Relaxed structures: Pm-3m FeRh(110) on Cmcm YSi(010)

4 cells of FeRh(110) on 3 of YSi(010), with [1-10] along [100]; the film is strained by +1.3% and −3.6% in the plane and +1.2% along its normal. The learned potential PET-MAD placed the film on the substrate, for up to three pairs of terminations. DFT then relaxed up to 6 Å on each side of the interface, with the rest of the substrate held and the rest of the film rigid, and the same atoms of each slab alone.

The interface (24 Fe, 24 Rh, 18 Si and 18 Y atoms), relaxed in r2SCAN+rVV10:
84
Lattice="0 4.2762 0 -11.5105 0 0 0 0 40.32" pbc="T T F"
Y -8.641 0.006 6.838
Y -4.804 0.006 6.838
Y -0.968 0.006 6.838
Si -10.559 2.142 7.44
Si -6.722 2.142 7.44
Si -2.885 2.142 7.44
Si -8.638 2.14 9.017
Si -4.801 2.14 9.017
Si -0.965 2.14 9.017
Y -10.554 0 9.725
Y -6.717 0 9.725
Y -2.881 0 9.725
Y -8.633 2.138 12.019
Y -4.796 2.138 12.019
Y -0.959 2.138 12.019
Si -10.551 0 12.699
Si -6.715 0 12.699
Si -2.878 0 12.699
Si -8.633 0 14.294
Si -4.796 0 14.294
Si -0.959 0 14.294
Y -10.551 2.138 14.975
Y -6.715 2.138 14.975
Y -2.878 2.138 14.975
Y -8.642 0 17.294
Y -4.793 0 17.274
Y -0.954 0 17.318
Si -6.714 2.138 17.941
Si -2.879 2.138 17.945
Si -10.551 2.138 17.962
Si -8.607 2.139 19.516
Si -4.81 2.139 19.496
Si -0.972 2.139 19.561
Y -10.545 0.001 20.312
Y -6.719 0.001 20.265
Y -2.88 0.001 20.285
Fe -5.034 2.139 22.329
Fe -7.97 2.139 22.395
Fe -2.142 2.139 22.509
Fe -10.824 2.138 22.582
Rh -9.352 0 22.817
Rh -0.743 0 22.777
Rh -6.485 0 22.881
Rh -3.633 0 22.854
Fe -10.811 0.003 24.831
Fe -2.171 0.003 24.841
Rh -9.363 2.14 24.797
Rh -6.49 2.139 24.776
Rh -3.62 2.139 24.788
Rh -0.741 2.14 24.799
Fe -7.936 0.002 24.863
Fe -5.051 0.002 24.873
Fe -10.807 2.134 26.93
Fe -7.924 2.134 26.925
Fe -5.057 2.134 26.922
Fe -2.182 2.134 26.928
Rh -9.372 4.272 26.967
Rh -6.493 4.272 26.974
Rh -3.612 4.272 26.971
Rh -0.736 4.272 26.964
Fe -10.809 0.007 29.085
Fe -7.931 0.007 29.085
Fe -5.053 0.007 29.085
Fe -2.176 0.007 29.085
Rh -9.37 2.145 29.085
Rh -6.492 2.145 29.085
Rh -3.615 2.145 29.085
Rh -0.737 2.145 29.085
Rh -9.37 0.007 31.222
Rh -6.492 0.007 31.222
Rh -3.615 0.007 31.222
Rh -0.737 0.007 31.222
Fe -10.809 2.145 31.222
Fe -7.931 2.145 31.222
Fe -5.053 2.145 31.222
Fe -2.176 2.145 31.222
Fe -10.809 0.007 33.358
Fe -7.931 0.007 33.358
Fe -5.053 0.007 33.358
Fe -2.176 0.007 33.358
Rh -9.37 2.145 33.358
Rh -6.492 2.145 33.358
Rh -3.615 2.145 33.358
Rh -0.737 2.145 33.358

The strained slab of Pm-3m FeRh(110) alone (24 Fe and 24 Rh atoms), relaxed in r2SCAN+rVV10:
48
Lattice="0 4.2762 0 -11.5105 0 0 0 0 24" pbc="T T F"
Fe -10.812 2.161 6.605
Fe -7.934 2.161 6.605
Fe -5.056 2.161 6.605
Fe -2.179 2.161 6.605
Rh -9.373 0.023 6.788
Rh -6.495 0.023 6.788
Rh -3.618 0.023 6.788
Rh -0.74 0.023 6.788
Fe -10.812 0.021 8.789
Fe -7.934 0.021 8.789
Fe -5.056 0.021 8.789
Fe -2.179 0.021 8.789
Rh -9.373 2.16 8.793
Rh -6.495 2.16 8.793
Rh -3.618 2.16 8.793
Rh -0.74 2.16 8.793
Rh -9.373 0.014 10.935
Rh -6.495 0.014 10.935
Rh -3.618 0.014 10.935
Rh -0.74 0.014 10.935
Fe -10.812 2.153 10.933
Fe -7.934 2.153 10.933
Fe -5.056 2.153 10.933
Fe -2.179 2.153 10.933
Fe -10.812 0.013 13.068
Fe -7.934 0.013 13.068
Fe -5.056 0.013 13.068
Fe -2.179 0.013 13.068
Rh -9.373 2.151 13.068
Rh -6.495 2.151 13.068
Rh -3.618 2.151 13.068
Rh -0.74 2.151 13.068
Rh -9.373 0.013 15.205
Rh -6.495 0.013 15.205
Rh -3.618 0.013 15.205
Rh -0.74 0.013 15.205
Fe -10.812 2.151 15.205
Fe -7.934 2.151 15.205
Fe -5.056 2.151 15.205
Fe -2.179 2.151 15.205
Fe -10.812 0.013 17.341
Fe -7.934 0.013 17.341
Fe -5.056 0.013 17.341
Fe -2.179 0.013 17.341
Rh -9.373 2.151 17.341
Rh -6.495 2.151 17.341
Rh -3.618 2.151 17.341
Rh -0.74 2.151 17.341
